Relaxed point defects in TaAgCu2Te2Se2 (Cmm2)

Each is one defect in a periodic cell, named by the atoms that it adds and removes. Nearby atoms may have rearranged, and its site needn't be the most stable one. Unless it was free, the lattice is the bulk crystal's, which may come from another functional.

One interstitial H atom (Ag6Cu12HSe12Ta6Te12, charge +1), relaxed in HSE06:
49
Lattice="0 8.4027 6.2351 0 -8.4027 6.2351 12.2932 -4.2013 0" pbc="T T T"
Ta 12.267 -4.181 0.01
Te 10.073 -4.157 1.508
Te 6.285 -4.124 1.485
Te 2.181 -0.01 1.479
Ag 4.07 -4.196 3.123
Ag 12.284 -4.202 3.138
Ag 8.156 0.019 3.126
Se 12.276 -10.567 4.89
Se 8.191 -6.346 4.882
Se 4.091 -6.205 4.874
Se 12.278 -6.213 4.889
Se 4.042 -2.177 4.851
Se 8.22 -1.993 4.873
Se 0.016 2.02 4.881
Se 8.151 2.005 4.939
Se 4.113 2.206 4.873
Se 12.244 2.205 4.884
Cu 6.121 -2.135 6.091
Cu 10.228 -10.463 6.229
Ta 8.182 -8.365 6.247
Cu 2.044 -6.316 6.212
Cu 6.14 -6.267 6.207
Cu 10.231 -6.268 6.224
Ta 4.068 -4.189 6.229
Cu 2.02 -2.114 6.234
Cu 10.269 -2.088 6.215
Ta 0.001 0.006 6.243
Cu 2.073 2.079 6.219
Ta 4.073 4.229 6.23
Cu 2 6.293 6.211
Ta 8.228 -0.014 6.25
Cu 6.155 2.139 6.263
Cu 10.214 2.149 6.257
H 5.436 1.516 7.621
Te 5.966 -8.363 7.712
Te 10.375 -8.367 7.736
Te 1.884 -4.218 7.723
Te 10.09 -4.175 7.726
Te 6.293 -4.146 7.7
Te 2.199 -0.012 7.735
Te 10.417 0.016 7.707
Te 1.882 4.19 7.706
Te 6.002 -0.168 7.84
Ag 4.096 -4.173 9.355
Ag 12.285 -4.176 9.377
Ag 8.262 0.053 9.393
Se 4.051 -2.165 11.108
Se 8.189 -1.976 11.113
Cu 6.117 -2.042 12.416

One interstitial H atom (Ag6Cu12HSe12Ta6Te12, atomic moments summing to 0.7 μB), relaxed in HSE06:
49
Lattice="0 8.4027 6.2351 0 -8.4027 6.2351 12.2932 -4.2013 0" pbc="T T T"
Te 10.103 -4.188 1.502
Te 6.4 -4.075 1.531
Te 2.226 -0.053 1.481
Ag 4.138 -4.166 3.13
Ag 0.025 -0.017 3.134
Ag 8.181 0.049 3.165
Se 4.074 2.158 4.742
Se 0.023 -6.401 4.896
Se 8.205 -6.378 4.893
Se 4.118 -6.218 4.863
Se 12.286 -6.226 4.889
Se 4.096 -2.182 4.894
Se 12.285 -2.191 4.869
Se 8.199 -1.997 4.883
Se 12.282 2.165 4.89
Se 8.084 2.033 4.971
Cu 2.069 2.062 6.146
Cu 10.279 -10.478 6.246
Cu 2.085 -6.346 6.219
Cu 6.149 -6.307 6.215
Cu 10.242 -6.282 6.238
Ta 4.103 -4.213 6.235
Cu 2.044 -2.124 6.222
Cu 6.154 -2.128 6.215
Cu 10.245 -2.083 6.217
Ta 0.001 -0.001 6.237
Cu 10.202 2.129 6.214
Cu 2.076 6.224 6.215
Ta 0.014 8.382 6.245
Ta 8.21 -8.392 6.257
Ta 8.175 -0.01 6.28
Ta 4.128 4.095 6.268
Cu 6.028 2.051 6.397
H 4.63 2.504 7.234
Te 5.994 -8.397 7.727
Te 1.899 -4.229 7.709
Te 6.304 -4.215 7.721
Te 10.095 -4.18 7.735
Te 2.214 -0.008 7.707
Te 10.41 0.021 7.712
Te 1.912 4.13 7.723
Te 10.403 -8.376 7.759
Te 6.001 -0.106 7.81
Ag 4.095 -4.172 9.361
Ag 0.018 -0.011 9.374
Ag 8.243 -0.001 9.395
Se 4.116 -2.212 11.135
Se 8.234 -2.006 11.137
Cu 6.151 -2.076 12.435

One interstitial H atom (Ag6Cu12HSe12Ta6Te12, charge -1), relaxed in HSE06:
49
Lattice="0 8.4027 6.2351 0 -8.4027 6.2351 12.2932 -4.2013 0" pbc="T T T"
Te 10.089 -4.19 1.455
Te 2.199 -0.013 1.491
Ag 12.278 -4.202 3.122
Ag 8.203 -0.014 3.143
Ag 4.098 -4.178 3.157
Se 0.02 -6.387 4.872
Se 8.184 -6.379 4.897
Se 4.101 -6.21 4.894
Se 4.084 -2.177 4.913
Se 0.041 -2.117 4.854
Se 8.199 -2.017 4.9
Se 8.187 2.018 4.878
Se 0.07 2.117 4.852
Se 4.1 2.173 4.909
Se 0.019 6.386 4.872
H 10.732 -4.191 5.072
Ta 12.167 -4.199 6.116
Cu 10.259 -10.48 6.2
Ta 8.196 -8.395 6.248
Cu 2.054 -6.31 6.234
Cu 6.141 -6.298 6.235
Cu 10.242 -6.292 6.228
Cu 1.99 -2.066 6.245
Cu 6.144 -2.095 6.227
Cu 10.27 -2.068 6.213
Ta 8.209 0.004 6.248
Cu 2.017 2.021 6.248
Cu 6.152 2.1 6.229
Cu 10.25 2.112 6.192
Cu 2.046 6.275 6.238
Ta 4.09 -4.195 6.261
Ta 4.099 4.187 6.261
Te 5.993 -8.404 7.733
Te 10.4 -8.395 7.723
Te 1.894 -4.202 7.735
Te 6.299 -4.194 7.737
Te 5.999 0.001 7.729
Te 10.413 0.023 7.721
Te 1.903 4.171 7.737
Te 6.306 4.2 7.741
Te 10.056 -4.182 7.792
Te 2.264 -0.02 7.765
Ag 0.015 -0.003 9.301
Ag 4.093 -4.223 9.387
Ag 8.207 0.021 9.372
Se 4.094 -2.201 11.134
Se 8.197 -2.004 11.118
Cu 6.148 -2.105 12.465
Ta 0.007 0 12.458
